Relaxed surfaces of MoCr2C2 (Pnma)

Miller indices refer to the conventional cell with roughly a = 5.7 Å, b = 2.9 Å, c = 11.8 Å. A slab's termination, or an adsorbate's site, needn't be the most stable one. Unless it was free, the lattice is the bulk crystal's, which may come from another functional.

A (101) slab (32 C, 32 Cr and 16 Mo atoms), relaxed in RPBE:
80
Lattice="5.7826 0 0 0 13.072 0 0 0 25.6583" pbc="T T F"
C 0.723 10.67 7.657
C 3.614 10.67 7.657
Cr 2.168 12.04 8.058
Cr 5.06 12.04 8.058
Cr 2.168 9.429 8.161
Cr 5.06 9.429 8.161
Cr 2.168 6.851 8.747
Cr 5.06 6.851 8.747
C 0.723 5.507 8.799
C 3.614 5.507 8.799
C 0.723 13.07 9.08
C 3.614 13.07 9.08
C 0.723 8.308 9.252
C 3.614 8.308 9.252
Mo 2.168 4.203 9.572
Mo 5.06 4.203 9.572
Cr 0.723 1.926 9.81
Cr 3.614 1.926 9.81
Mo 0.723 10.745 9.886
Mo 3.614 10.745 9.886
Mo 2.168 12.964 10.671
Mo 5.06 12.964 10.671
Cr 2.168 8.586 10.776
Cr 5.06 8.586 10.776
Mo 0.723 6.33 10.903
Mo 3.614 6.33 10.903
C 2.168 2.23 11.111
C 5.06 2.23 11.111
C 2.168 10.63 11.488
C 5.06 10.63 11.488
Cr 0.723 3.69 11.785
Cr 3.614 3.69 11.785
C 2.168 5.139 11.982
C 5.06 5.139 11.982
C 0.723 8.155 12.373
C 3.614 8.155 12.373
Cr 0.723 1.238 12.526
Cr 3.614 1.238 12.526
Cr 0.723 11.663 12.522
Cr 3.614 11.663 12.522
Cr 2.168 6.899 13.133
Cr 5.06 6.899 13.133
Cr 2.168 9.545 13.136
Cr 5.06 9.545 13.136
C 2.168 13.053 13.286
C 5.06 13.053 13.286
C 0.723 2.997 13.677
C 3.614 2.997 13.677
Cr 2.168 4.447 13.874
Cr 5.06 4.447 13.874
C 0.723 10.578 14.17
C 3.614 10.578 14.17
C 0.723 5.907 14.548
C 3.614 5.907 14.548
Mo 2.168 1.807 14.755
Mo 5.06 1.807 14.755
Cr 0.723 12.622 14.882
Cr 3.614 12.622 14.882
Mo 0.723 8.244 14.987
Mo 3.614 8.244 14.987
Cr 2.168 6.21 15.849
Cr 5.06 6.21 15.849
Mo 2.168 10.463 15.772
Mo 5.06 10.463 15.772
Mo 0.723 3.934 16.087
Mo 3.614 3.934 16.087
C 2.168 12.9 16.406
C 5.06 12.9 16.406
C 2.168 8.139 16.578
C 5.06 8.139 16.578
Cr 0.723 1.285 16.911
Cr 3.614 1.285 16.911
C 2.168 2.63 16.86
C 5.06 2.63 16.86
Cr 0.723 11.779 17.497
Cr 3.614 11.779 17.497
Cr 0.723 9.168 17.6
Cr 3.614 9.168 17.6
C 2.168 10.539 18.001
C 5.06 10.539 18.001

A (101) slab with H added as an adsorbate (32 C, 32 Cr, 1 H and 16 Mo atoms), relaxed in RPBE with the first 60 atoms held:
81
Lattice="5.7826 0 0 0 13.072 0 0 0 25.6583" pbc="T T F"
C 0.723 10.67 6.407
C 3.614 10.67 6.407
Cr 2.168 12.04 6.808
Cr 5.06 12.04 6.808
Cr 2.168 9.429 6.911
Cr 5.06 9.429 6.911
C 0.723 5.507 7.549
C 3.614 5.507 7.549
Cr 2.168 6.851 7.497
Cr 5.06 6.851 7.497
C 0.723 13.07 7.83
C 3.614 13.07 7.83
C 0.723 8.308 8.002
C 3.614 8.308 8.002
Mo 2.168 4.203 8.322
Mo 5.06 4.203 8.322
Cr 0.723 1.926 8.56
Cr 3.614 1.926 8.56
Mo 0.723 10.745 8.636
Mo 3.614 10.745 8.636
Mo 2.168 12.964 9.421
Mo 5.06 12.964 9.421
Cr 2.168 8.586 9.526
Cr 5.06 8.586 9.526
Mo 0.723 6.33 9.653
Mo 3.614 6.33 9.653
C 2.168 2.23 9.861
C 5.06 2.23 9.861
C 2.168 10.63 10.238
C 5.06 10.63 10.238
Cr 0.723 3.69 10.535
Cr 3.614 3.69 10.535
C 2.168 5.139 10.732
C 5.06 5.139 10.732
C 0.723 8.155 11.123
C 3.614 8.155 11.123
Cr 0.723 1.238 11.276
Cr 3.614 1.238 11.276
Cr 0.723 11.663 11.272
Cr 3.614 11.663 11.272
Cr 2.168 6.899 11.883
Cr 5.06 6.899 11.883
Cr 2.168 9.545 11.886
Cr 5.06 9.545 11.886
C 2.168 13.053 12.036
C 5.06 13.053 12.036
C 0.723 2.997 12.427
C 3.614 2.997 12.427
Cr 2.168 4.447 12.624
Cr 5.06 4.447 12.624
C 0.723 10.578 12.92
C 3.614 10.578 12.92
C 0.723 5.907 13.298
C 3.614 5.907 13.298
Mo 2.168 1.807 13.505
Mo 5.06 1.807 13.505
Cr 0.723 12.622 13.632
Cr 3.614 12.622 13.632
Mo 0.723 8.244 13.737
Mo 3.614 8.244 13.737
Mo 2.168 10.468 14.525
Mo 5.06 10.468 14.525
Cr 2.155 6.21 14.61
Cr 5.073 6.21 14.61
Mo 3.614 3.927 14.807
Mo 0.723 3.935 14.894
C 2.168 12.899 15.147
C 5.06 12.899 15.147
C 2.169 8.166 15.325
C 5.06 8.166 15.325
C 2.172 2.62 15.61
C 5.056 2.62 15.61
Cr 0.723 1.284 15.66
Cr 3.614 1.283 15.657
H 0.723 5.584 15.816
Cr 0.723 11.792 16.249
Cr 3.614 9.182 16.348
Cr 3.614 11.788 16.252
Cr 0.723 9.195 16.354
C 2.168 10.557 16.762
C 5.06 10.557 16.762

A (101) slab with H added as an adsorbate (32 C, 32 Cr, 1 H and 16 Mo atoms), relaxed in RPBE with the first 60 atoms held:
81
Lattice="5.7826 0 0 0 13.072 0 0 0 25.6583" pbc="T T F"
C 0.723 10.67 6.407
C 3.614 10.67 6.407
Cr 2.168 12.04 6.808
Cr 5.06 12.04 6.808
Cr 2.168 9.429 6.911
Cr 5.06 9.429 6.911
C 0.723 5.507 7.549
C 3.614 5.507 7.549
Cr 2.168 6.851 7.497
Cr 5.06 6.851 7.497
C 0.723 13.07 7.83
C 3.614 13.07 7.83
C 0.723 8.308 8.002
C 3.614 8.308 8.002
Mo 2.168 4.203 8.322
Mo 5.06 4.203 8.322
Cr 0.723 1.926 8.56
Cr 3.614 1.926 8.56
Mo 0.723 10.745 8.636
Mo 3.614 10.745 8.636
Mo 2.168 12.964 9.421
Mo 5.06 12.964 9.421
Cr 2.168 8.586 9.526
Cr 5.06 8.586 9.526
Mo 0.723 6.33 9.653
Mo 3.614 6.33 9.653
C 2.168 2.23 9.861
C 5.06 2.23 9.861
C 2.168 10.63 10.238
C 5.06 10.63 10.238
Cr 0.723 3.69 10.535
Cr 3.614 3.69 10.535
C 2.168 5.139 10.732
C 5.06 5.139 10.732
C 0.723 8.155 11.123
C 3.614 8.155 11.123
Cr 0.723 1.238 11.276
Cr 3.614 1.238 11.276
Cr 0.723 11.663 11.272
Cr 3.614 11.663 11.272
Cr 2.168 6.899 11.883
Cr 5.06 6.899 11.883
Cr 2.168 9.545 11.886
Cr 5.06 9.545 11.886
C 2.168 13.053 12.036
C 5.06 13.053 12.036
C 0.723 2.997 12.427
C 3.614 2.997 12.427
Cr 2.168 4.447 12.624
Cr 5.06 4.447 12.624
C 0.723 10.578 12.92
C 3.614 10.578 12.92
C 0.723 5.907 13.298
C 3.614 5.907 13.298
Mo 2.168 1.807 13.505
Mo 5.06 1.807 13.505
Cr 0.723 12.622 13.632
Cr 3.614 12.622 13.632
Mo 0.723 8.244 13.737
Mo 3.614 8.244 13.737
Mo 2.168 10.47 14.523
Mo 5.06 10.465 14.526
Cr 2.168 6.208 14.589
Cr 5.06 6.203 14.6
Mo 0.718 3.928 14.882
Mo 3.619 3.928 14.882
C 2.168 12.878 15.151
C 5.06 12.871 15.152
C 2.168 8.121 15.33
C 5.06 8.16 15.313
C 2.168 2.627 15.629
C 5.06 2.554 15.577
Cr 0.744 1.259 15.661
Cr 3.593 1.259 15.661
H 5.06 4.998 15.869
Cr 0.73 9.161 16.346
Cr 3.607 9.161 16.346
Cr 0.72 11.769 16.257
Cr 3.617 11.769 16.257
C 2.168 10.531 16.755
C 5.06 10.526 16.76

A (101) slab with H added as an adsorbate (32 C, 32 Cr, 1 H and 16 Mo atoms), relaxed in RPBE with the first 60 atoms held:
81
Lattice="5.7826 0 0 0 13.072 0 0 0 25.6583" pbc="T T F"
C 0.723 10.67 6.407
C 3.614 10.67 6.407
Cr 2.168 12.04 6.808
Cr 5.06 12.04 6.808
Cr 2.168 9.429 6.911
Cr 5.06 9.429 6.911
C 0.723 5.507 7.549
C 3.614 5.507 7.549
Cr 2.168 6.851 7.497
Cr 5.06 6.851 7.497
C 0.723 13.07 7.83
C 3.614 13.07 7.83
C 0.723 8.308 8.002
C 3.614 8.308 8.002
Mo 2.168 4.203 8.322
Mo 5.06 4.203 8.322
Cr 0.723 1.926 8.56
Cr 3.614 1.926 8.56
Mo 0.723 10.745 8.636
Mo 3.614 10.745 8.636
Mo 2.168 12.964 9.421
Mo 5.06 12.964 9.421
Cr 2.168 8.586 9.526
Cr 5.06 8.586 9.526
Mo 0.723 6.33 9.653
Mo 3.614 6.33 9.653
C 2.168 2.23 9.861
C 5.06 2.23 9.861
C 2.168 10.63 10.238
C 5.06 10.63 10.238
Cr 0.723 3.69 10.535
Cr 3.614 3.69 10.535
C 2.168 5.139 10.732
C 5.06 5.139 10.732
C 0.723 8.155 11.123
C 3.614 8.155 11.123
Cr 0.723 1.238 11.276
Cr 3.614 1.238 11.276
Cr 0.723 11.663 11.272
Cr 3.614 11.663 11.272
Cr 2.168 6.899 11.883
Cr 5.06 6.899 11.883
Cr 2.168 9.545 11.886
Cr 5.06 9.545 11.886
C 2.168 13.053 12.036
C 5.06 13.053 12.036
C 0.723 2.997 12.427
C 3.614 2.997 12.427
Cr 2.168 4.447 12.624
Cr 5.06 4.447 12.624
C 0.723 10.578 12.92
C 3.614 10.578 12.92
C 0.723 5.907 13.298
C 3.614 5.907 13.298
Mo 2.168 1.807 13.505
Mo 5.06 1.807 13.505
Cr 0.723 12.622 13.632
Cr 3.614 12.622 13.632
Mo 0.723 8.244 13.737
Mo 3.614 8.244 13.737
Mo 2.165 10.471 14.526
Mo 5.063 10.471 14.526
Cr 2.17 6.213 14.599
Cr 5.058 6.213 14.599
Mo 0.723 3.933 14.827
Mo 3.614 3.932 14.833
C 2.162 12.904 15.105
C 5.066 12.904 15.105
C 2.167 8.15 15.328
C 5.061 8.15 15.328
C 2.173 2.631 15.609
C 5.055 2.631 15.609
Cr 0.723 1.29 15.651
Cr 3.614 1.288 15.725
Cr 0.723 11.798 16.228
Cr 0.723 9.178 16.347
Cr 3.614 9.193 16.346
Cr 3.614 11.834 16.298
C 2.174 10.56 16.745
C 5.054 10.56 16.745
H 3.614 0.289 17.182

A (101) slab with H added as an adsorbate (32 C, 32 Cr, 1 H and 16 Mo atoms), relaxed in RPBE with the first 60 atoms held:
81
Lattice="5.7826 0 0 0 13.072 0 0 0 25.6583" pbc="T T F"
C 0.723 10.67 6.407
C 3.614 10.67 6.407
Cr 2.168 12.04 6.808
Cr 5.06 12.04 6.808
Cr 2.168 9.429 6.911
Cr 5.06 9.429 6.911
C 0.723 5.507 7.549
C 3.614 5.507 7.549
Cr 2.168 6.851 7.497
Cr 5.06 6.851 7.497
C 0.723 13.07 7.83
C 3.614 13.07 7.83
C 0.723 8.308 8.002
C 3.614 8.308 8.002
Mo 2.168 4.203 8.322
Mo 5.06 4.203 8.322
Cr 0.723 1.926 8.56
Cr 3.614 1.926 8.56
Mo 0.723 10.745 8.636
Mo 3.614 10.745 8.636
Mo 2.168 12.964 9.421
Mo 5.06 12.964 9.421
Cr 2.168 8.586 9.526
Cr 5.06 8.586 9.526
Mo 0.723 6.33 9.653
Mo 3.614 6.33 9.653
C 2.168 2.23 9.861
C 5.06 2.23 9.861
C 2.168 10.63 10.238
C 5.06 10.63 10.238
Cr 0.723 3.69 10.535
Cr 3.614 3.69 10.535
C 2.168 5.139 10.732
C 5.06 5.139 10.732
C 0.723 8.155 11.123
C 3.614 8.155 11.123
Cr 0.723 1.238 11.276
Cr 3.614 1.238 11.276
Cr 0.723 11.663 11.272
Cr 3.614 11.663 11.272
Cr 2.168 6.899 11.883
Cr 5.06 6.899 11.883
Cr 2.168 9.545 11.886
Cr 5.06 9.545 11.886
C 2.168 13.053 12.036
C 5.06 13.053 12.036
C 0.723 2.997 12.427
C 3.614 2.997 12.427
Cr 2.168 4.447 12.624
Cr 5.06 4.447 12.624
C 0.723 10.578 12.92
C 3.614 10.578 12.92
C 0.723 5.907 13.298
C 3.614 5.907 13.298
Mo 2.168 1.807 13.505
Mo 5.06 1.807 13.505
Cr 0.723 12.622 13.632
Cr 3.614 12.622 13.632
Mo 0.723 8.244 13.737
Mo 3.614 8.244 13.737
Mo 2.169 10.48 14.535
Mo 5.06 10.474 14.525
Cr 2.169 6.209 14.594
Cr 5.06 6.213 14.593
Mo 0.722 3.921 14.839
Mo 3.615 3.921 14.839
C 5.06 12.822 15.156
C 2.168 12.854 15.159
C 2.168 8.187 15.312
C 5.06 8.221 15.307
Cr 0.739 1.257 15.646
Cr 3.598 1.258 15.646
C 2.168 2.621 15.62
C 5.06 2.594 15.597
Cr 0.692 9.225 16.333
Cr 3.644 9.225 16.332
Cr 0.664 11.76 16.274
Cr 3.671 11.759 16.273
C 2.167 10.559 16.775
C 5.057 10.554 17.239
H 5.056 10.563 18.353
